Relaxed surfaces of Y5HgTe4 (I4/m)

Miller indices refer to the conventional cell with roughly a = 9.7 Å, c = 6.1 Å. A slab's termination, or an adsorbate's site, needn't be the most stable one. Unless it was free, the lattice is the bulk crystal's, which may come from another functional.

A (310) slab (4 Hg, 16 Te and 20 Y atoms), relaxed in r2SCAN+rVV10:
40
Lattice="6.1321 0 0 3.066 15.3606 0 0 0 24.8194" pbc="T T F"
Te 6.132 0.032 7.499
Te 3.066 3.093 7.571
Te 6.132 12.245 7.573
Te 3.066 9.275 7.673
Hg 6.132 6.133 7.776
Y 6.132 3.132 8.033
Y 3.066 6.169 7.971
Y 6.132 9.115 8.023
Y 3.066 0.016 8.093
Y 3.066 12.349 8.069
Y 6.132 6.168 10.664
Y 3.066 15.351 10.747
Y 3.066 2.944 10.768
Y 6.132 12.446 10.766
Y 3.066 9.159 10.883
Hg 3.066 0.011 10.951
Te 6.132 3.079 11.041
Te 3.066 6.067 10.98
Te 6.132 9.31 10.986
Te 3.066 12.23 10.998
Te 3.066 3.149 13.839
Te 6.132 6.137 13.778
Te 6.132 12.347 13.822
Te 3.066 15.267 13.833
Y 3.066 0.057 13.937
Hg 3.066 9.205 13.868
Y 3.066 6.273 14.051
Y 6.132 9.226 14.072
Y 3.066 12.131 14.053
Y 6.132 3.048 14.156
Y 3.066 9.2 16.726
Y 6.132 0.102 16.796
Y 3.066 3.047 16.848
Y 6.132 6.085 16.786
Y 6.132 12.228 16.75
Hg 6.132 3.083 17.044
Te 6.132 15.302 17.147
Te 3.066 6.123 17.248
Te 3.066 12.332 17.246
Te 6.132 9.185 17.32

A (001) slab (4 Hg, 16 Te and 20 Y atoms), relaxed in r2SCAN+rVV10:
40
Lattice="9.7149 0 0 0 9.7149 0 0 0 24.4981" pbc="T T F"
Te 6.77 0.923 7.426
Te 0.923 2.945 7.426
Te 8.791 6.77 7.426
Te 2.945 8.791 7.426
Hg 4.857 4.857 7.728
Y 3.904 2.071 7.815
Y 7.644 3.904 7.815
Y 2.071 5.811 7.815
Y 5.811 7.644 7.815
Y 0 0 7.932
Y 6.947 0.944 10.63
Y 0.944 2.768 10.63
Y 8.771 6.947 10.63
Y 2.768 8.771 10.63
Y 4.857 4.857 10.711
Hg 0 0 10.787
Te 3.953 1.894 10.786
Te 7.821 3.953 10.786
Te 1.894 5.762 10.786
Te 5.762 7.821 10.786
Te 6.751 0.904 13.712
Te 0.904 2.963 13.712
Hg 4.857 4.857 13.711
Te 8.81 6.751 13.712
Te 2.963 8.81 13.712
Y 0 0 13.787
Y 3.914 2.09 13.868
Y 7.625 3.914 13.868
Y 2.09 5.801 13.868
Y 5.801 7.625 13.868
Y 4.857 4.857 16.566
Y 6.928 0.954 16.683
Y 0.954 2.787 16.683
Y 8.761 6.928 16.683
Y 2.787 8.761 16.683
Hg 0 0 16.77
Te 3.934 1.912 17.072
Te 7.803 3.934 17.072
Te 1.912 5.781 17.072
Te 5.781 7.803 17.072

A (110) slab (2 Hg, 8 Te and 10 Y atoms), relaxed in r2SCAN+rVV10:
20
Lattice="6.1321 0 0 3.066 6.8695 0 0 0 27.6374" pbc="T T F"
Te 6.132 1.566 7.481
Y 3.066 1.454 7.977
Te 3.066 4.253 8.888
Y 6.132 4.144 9.223
Y 6.132 0.068 10.312
Hg 6.132 6.838 10.369
Y 3.066 2.613 11.669
Te 6.132 2.73 11.89
Y 6.132 5.601 13.016
Te 3.066 5.432 13.078
Y 6.132 1.268 14.621
Te 3.066 1.437 14.559
Te 6.132 4.14 15.747
Y 3.066 4.256 15.968
Hg 6.132 0.032 17.269
Y 6.132 6.801 17.325
Y 6.132 2.725 18.414
Te 3.066 2.616 18.749
Y 3.066 5.416 19.66
Te 6.132 5.304 20.157

A (100) slab (3 Hg, 12 Te and 15 Y atoms), relaxed in r2SCAN+rVV10 with the first 10 atoms held:
30
Lattice="6.1321 0 0 0 9.7149 0 0 0 28.9195" pbc="T T F"
Y 3.066 2.763 12.507
Te 0 2.958 12.546
Y 0 0 13.454
Hg 3.066 0 13.454
Te 0 6.757 14.363
Y 3.066 6.952 14.401
Te 3.066 3.949 15.354
Y 0 3.911 15.549
Y 3.066 0.947 16.217
Te 0 0.909 16.412
Te 3.066 7.775 7.556
Y 0 7.461 7.824
Hg 0 4.765 8.661
Y 3.066 4.887 8.733
Te 3.066 1.91 9.414
Y 0 2.071 9.687
Te 0 8.807 10.491
Y 3.066 8.789 10.606
Y 0 5.788 11.361
Te 3.066 5.785 11.597
Te 3.066 7.777 17.276
Y 0 7.655 17.427
Hg 0 4.85 18.326
Y 3.066 4.866 18.4
Y 0 2.083 19.129
Te 3.066 1.92 19.328
Y 3.066 8.676 20.053
Te 0 8.981 20.426
Y 0 6.018 20.888
Te 3.066 5.954 21.448
